Relaxed structures: I4/mmm NbGa3(001) on Fm-3m Au(100)

5 cells of NbGa3(001) on 8 of Au(100), with [2-10] along [001]; the film is strained by −2.7% and −2.7% in the plane and +1.7% along its normal. The learned potential PET-MAD placed the film on the substrate, for up to three pairs of terminations. DFT then relaxed up to 6 Å on each side of the interface, with the rest of the substrate held and the rest of the film rigid, and the same atoms of each slab alone.

The interface (48 Au, 45 Ga and 15 Nb atoms), relaxed in r2SCAN+rVV10:
108
Lattice="5.8147 5.8147 0 -5.8147 5.8147 0 0 0 38.4" pbc="T T F"
Au -1.451 4.355 7.152
Au 1.456 4.355 7.152
Au -4.358 7.262 7.152
Au -1.451 7.262 7.152
Au 1.456 7.262 7.152
Au 4.364 7.262 7.152
Au -1.451 10.17 7.152
Au 1.456 10.17 7.152
Au 0.001 2.9 9.188
Au -2.906 5.807 9.188
Au 0.001 5.807 9.188
Au 2.908 5.807 9.188
Au -2.906 8.715 9.188
Au 0.001 8.715 9.188
Au 2.908 8.715 9.188
Au 0.001 11.622 9.188
Au -1.447 1.457 11.256
Au -4.354 4.364 11.256
Au -1.447 4.364 11.256
Au 1.46 4.364 11.256
Au -4.354 7.271 11.256
Au -1.447 7.271 11.256
Au 1.46 7.271 11.256
Au -1.447 10.179 11.256
Au 0.013 0.043 13.256
Au -2.895 2.937 13.322
Au -0.02 2.917 13.32
Au -2.875 5.811 13.324
Au 0 5.793 13.322
Au 2.873 5.824 13.257
Au -2.907 8.684 13.257
Au 0.046 8.719 13.256
Au 1.505 4.31 15.2
Au -4.404 4.414 15.201
Au 4.317 7.224 15.198
Au -1.395 7.319 15.201
Au 4.365 4.364 15.352
Au -1.45 4.362 15.579
Au -4.357 7.27 15.579
Au 1.461 7.269 15.577
Au 2.631 5.529 17.47
Au 5.535 6.091 17.467
Au -2.621 8.442 17.47
Au 0.281 9.003 17.467
Au -2.253 2.462 17.598
Au 0.444 3.558 17.599
Au -3.346 5.159 17.601
Au -0.65 6.256 17.599
Ga -1.452 10.174 19.319
Ga -0.218 2.001 19.548
Ga 0.905 5.593 19.549
Ga 2.005 8.94 19.547
Ga -2.685 6.716 19.55
Nb -1.452 4.359 19.871
Nb 2.051 3.27 20.001
Nb -4.955 5.448 20.001
Nb 3.274 6.67 20.003
Nb -0.362 7.863 20.002
Ga -2.023 2.614 22.076
Ga 0.294 3.788 22.079
Ga -3.197 4.93 22.079
Ga 2.627 4.951 22.101
Ga -0.881 6.104 22.076
Ga 4.954 6.095 22.102
Ga -4.359 7.266 22.082
Ga 1.456 7.266 22.084
Ga -2.044 8.438 22.102
Ga 0.283 9.582 22.101
Nb -0.291 2.035 24.325
Ga 2.037 3.194 24.311
Ga -1.452 4.359 24.3
Ga -4.941 5.523 24.311
Nb 0.871 5.52 24.325
Nb -2.613 6.683 24.325
Ga 3.198 6.684 24.31
Ga -0.287 7.848 24.31
Nb 2.039 9.012 24.325
Nb -1.452 10.174 24.338
Ga -2.034 2.615 26.552
Ga 0.293 3.779 26.554
Ga -3.196 4.942 26.554
Ga 2.617 4.941 26.552
Ga -0.872 6.104 26.552
Ga 4.945 6.105 26.554
Ga -4.36 7.267 26.552
Ga 1.456 7.268 26.554
Ga -2.033 8.431 26.554
Ga 0.291 9.593 26.552
Nb 2.037 3.193 28.67
Nb -1.452 4.356 28.67
Nb -4.941 5.519 28.67
Nb 3.199 6.682 28.67
Nb -0.289 7.845 28.67
Ga -0.289 2.03 28.911
Ga 0.874 5.518 28.911
Ga -2.615 6.681 28.911
Ga 2.037 9.007 28.911
Ga -1.452 10.17 28.911
Ga -2.035 2.614 30.949
Ga 2.617 4.94 30.949
Ga -0.872 6.103 30.949
Ga -4.361 7.266 30.949
Ga 0.291 9.592 30.949
Ga 0.288 3.777 31.221
Ga -3.201 4.94 31.221
Ga 4.94 6.103 31.221
Ga 1.451 7.266 31.221
Ga -2.038 8.429 31.221

The strained slab of I4/mmm NbGa3(001) alone (45 Ga and 15 Nb atoms), relaxed in r2SCAN+rVV10:
60
Lattice="5.8147 5.8147 0 -5.8147 5.8147 0 0 0 25.6" pbc="T T F"
Ga -0.294 2.03 6.982
Ga 0.874 5.519 6.982
Ga -2.615 6.687 6.983
Ga 2.032 9.012 6.983
Ga -1.454 10.173 6.994
Nb 2.034 3.195 7.543
Nb -1.454 4.359 7.543
Nb -4.943 5.522 7.544
Nb 3.196 6.685 7.544
Nb -0.291 7.847 7.543
Ga 1.453 1.452 9.614
Ga -2.034 2.615 9.613
Ga 0.29 3.779 9.615
Ga -3.199 4.94 9.616
Ga 2.615 4.941 9.616
Ga -0.874 6.104 9.613
Ga 4.942 6.104 9.618
Ga 1.453 7.267 9.617
Ga -2.037 8.429 9.618
Ga 0.291 9.592 9.616
Ga 2.034 3.196 11.811
Ga -1.455 4.359 11.81
Ga -4.943 5.521 11.811
Ga 3.197 6.685 11.812
Ga -0.292 7.847 11.811
Nb -0.292 2.033 11.888
Nb 0.871 5.521 11.888
Nb -2.617 6.685 11.888
Nb 2.034 9.01 11.888
Nb -1.455 10.173 11.889
Ga 1.452 1.453 14.094
Ga -2.037 2.615 14.094
Ga 0.29 3.78 14.097
Ga -3.198 4.942 14.097
Ga 2.615 4.941 14.094
Ga -0.874 6.104 14.094
Ga 4.942 6.105 14.097
Ga 1.453 7.268 14.097
Ga -2.035 8.431 14.097
Ga 0.289 9.593 14.094
Nb 2.034 3.193 16.212
Nb -1.455 4.356 16.212
Nb -4.944 5.519 16.212
Nb 3.197 6.682 16.212
Nb -0.292 7.845 16.212
Ga -0.291 2.03 16.453
Ga 0.872 5.519 16.453
Ga -2.617 6.682 16.453
Ga 2.035 9.008 16.453
Ga -1.454 10.171 16.453
Ga 1.452 1.451 18.491
Ga -2.037 2.614 18.491
Ga 2.615 4.94 18.491
Ga -0.874 6.103 18.491
Ga 0.289 9.592 18.491
Ga 0.286 3.777 18.763
Ga -3.203 4.94 18.763
Ga 4.937 6.103 18.763
Ga 1.449 7.266 18.763
Ga -2.04 8.429 18.763

The interface (48 Au, 45 Ga and 15 Nb atoms), relaxed in r2SCAN+rVV10:
108
Lattice="5.8147 5.8147 0 -5.8147 5.8147 0 0 0 38.4" pbc="T T F"
Au -1.451 4.355 7.321
Au 1.456 4.355 7.321
Au -4.358 7.262 7.321
Au -1.451 7.262 7.321
Au 1.456 7.262 7.321
Au 4.364 7.262 7.321
Au -1.451 10.17 7.321
Au 1.456 10.17 7.321
Au 0.001 2.9 9.358
Au -2.906 5.807 9.358
Au 0.001 5.807 9.358
Au 2.908 5.807 9.358
Au -2.906 8.715 9.358
Au 0.001 8.715 9.358
Au 2.908 8.715 9.358
Au 0.001 11.622 9.358
Au -1.447 1.457 11.426
Au -4.354 4.364 11.426
Au -1.447 4.364 11.426
Au 1.46 4.364 11.426
Au -4.354 7.271 11.426
Au -1.447 7.271 11.426
Au 1.46 7.271 11.426
Au -1.447 10.179 11.426
Au -2.88 2.896 13.42
Au 0.019 2.926 13.421
Au -2.912 5.798 13.421
Au -0.01 5.828 13.422
Au 2.89 2.892 13.507
Au -5.781 5.831 13.507
Au 2.9 5.84 13.506
Au 0.024 8.697 13.508
Au -1.395 1.695 15.416
Au -4.105 4.307 15.417
Au 1.221 4.409 15.415
Au -1.496 7.021 15.417
Au -1.442 10.175 15.418
Au -4.352 7.263 15.685
Au 1.463 7.264 15.686
Au -1.442 4.355 16.513
Au 2.592 3.384 17.514
Au 3.406 6.136 17.517
Au -0.473 8.388 17.517
Au 0.343 11.136 17.52
Au -0.213 2.237 17.969
Au 0.675 5.578 17.971
Au -2.667 6.468 17.971
Au 2.26 8.938 17.97
Ga 2.644 4.924 19.811
Ga 4.951 6.082 19.812
Ga -2.014 8.431 19.811
Ga 0.295 9.589 19.813
Ga -1.985 2.613 19.927
Ga 0.298 3.803 19.927
Ga -3.175 4.896 19.927
Ga -0.892 6.086 19.927
Ga -4.347 7.257 19.879
Ga 1.469 7.257 19.879
Nb 2.057 3.196 21.996
Nb -4.933 5.501 21.996
Nb 3.224 6.668 21.996
Nb -0.286 7.843 21.997
Ga -0.266 2.019 22.122
Nb -1.438 4.349 22.066
Ga 0.891 5.521 22.122
Ga -2.611 6.678 22.122
Ga 2.047 8.991 22.122
Ga -1.438 10.163 22.054
Ga -2.019 2.603 24.278
Ga 0.308 3.767 24.278
Ga -3.183 4.929 24.278
Ga 2.637 4.927 24.267
Ga -0.857 6.094 24.278
Ga 4.956 6.088 24.267
Ga -4.345 7.255 24.276
Ga 1.47 7.255 24.276
Ga -2.016 8.423 24.267
Ga 0.302 9.584 24.267
Nb -0.275 2.022 26.421
Nb 0.888 5.511 26.421
Nb -2.601 6.674 26.421
Nb 2.051 9 26.421
Nb -1.438 10.163 26.421
Ga 2.051 3.185 26.59
Ga -1.438 4.348 26.59
Ga -4.927 5.511 26.59
Ga 3.214 6.674 26.59
Ga -0.275 7.837 26.59
Ga -2.019 2.603 28.722
Ga 0.308 3.768 28.721
Ga -3.181 4.931 28.721
Ga 2.633 4.929 28.722
Ga -0.856 6.092 28.722
Ga 4.96 6.094 28.721
Ga -4.345 7.255 28.722
Ga 1.471 7.257 28.721
Ga -2.018 8.42 28.721
Ga 0.307 9.581 28.722
Nb 2.052 3.182 30.777
Nb -1.437 4.345 30.777
Nb -4.926 5.508 30.777
Nb 3.215 6.67 30.777
Nb -0.274 7.833 30.777
Ga -0.271 2.017 31.13
Ga 0.892 5.505 31.13
Ga -2.597 6.668 31.13
Ga 2.055 8.994 31.13
Ga -1.434 10.157 31.13

The strained slab of I4/mmm NbGa3(001) alone (45 Ga and 15 Nb atoms), relaxed in r2SCAN+rVV10:
60
Lattice="5.8147 5.8147 0 -5.8147 5.8147 0 0 0 25.6" pbc="T T F"
Ga -2.016 2.596 7.115
Ga 0.308 3.76 7.127
Ga -3.179 4.923 7.127
Ga 2.635 4.923 7.115
Ga -0.855 6.087 7.116
Ga 4.962 6.085 7.129
Ga -4.342 7.249 7.12
Ga 1.472 7.249 7.116
Ga -2.018 8.412 7.132
Ga 0.309 9.575 7.114
Ga -0.272 2.014 9.285
Ga 0.891 5.504 9.28
Ga -2.598 6.666 9.287
Ga 2.054 8.991 9.28
Ga -1.435 10.155 9.286
Nb 2.053 3.178 9.526
Nb -1.435 4.34 9.525
Nb -4.924 5.503 9.526
Nb 3.216 6.666 9.525
Nb -0.272 7.83 9.524
Ga -2.017 2.597 11.686
Ga 0.309 3.76 11.685
Ga -3.179 4.922 11.685
Ga 2.635 4.923 11.686
Ga -0.853 6.085 11.686
Ga 4.961 6.085 11.685
Ga -4.342 7.248 11.687
Ga 1.472 7.248 11.684
Ga -2.016 8.412 11.685
Ga 0.31 9.574 11.686
Nb -0.272 2.015 13.863
Nb 0.891 5.503 13.863
Nb -2.598 6.666 13.863
Nb 2.054 8.992 13.863
Nb -1.435 10.155 13.863
Ga 2.054 3.177 14.032
Ga -1.435 4.34 14.032
Ga -4.924 5.503 14.032
Ga 3.217 6.666 14.032
Ga -0.272 7.829 14.032
Ga -2.016 2.595 16.165
Ga 0.311 3.76 16.163
Ga -3.178 4.923 16.163
Ga 2.636 4.921 16.165
Ga -0.853 6.084 16.165
Ga 4.962 6.086 16.163
Ga -4.342 7.247 16.165
Ga 1.474 7.249 16.163
Ga -2.015 8.412 16.163
Ga 0.31 9.573 16.165
Nb 2.055 3.174 18.22
Nb -1.434 4.337 18.22
Nb -4.923 5.5 18.22
Nb 3.218 6.663 18.22
Nb -0.271 7.826 18.22
Ga -0.268 2.009 18.573
Ga 0.894 5.497 18.573
Ga -2.594 6.66 18.573
Ga 2.057 8.986 18.573
Ga -1.431 10.149 18.573
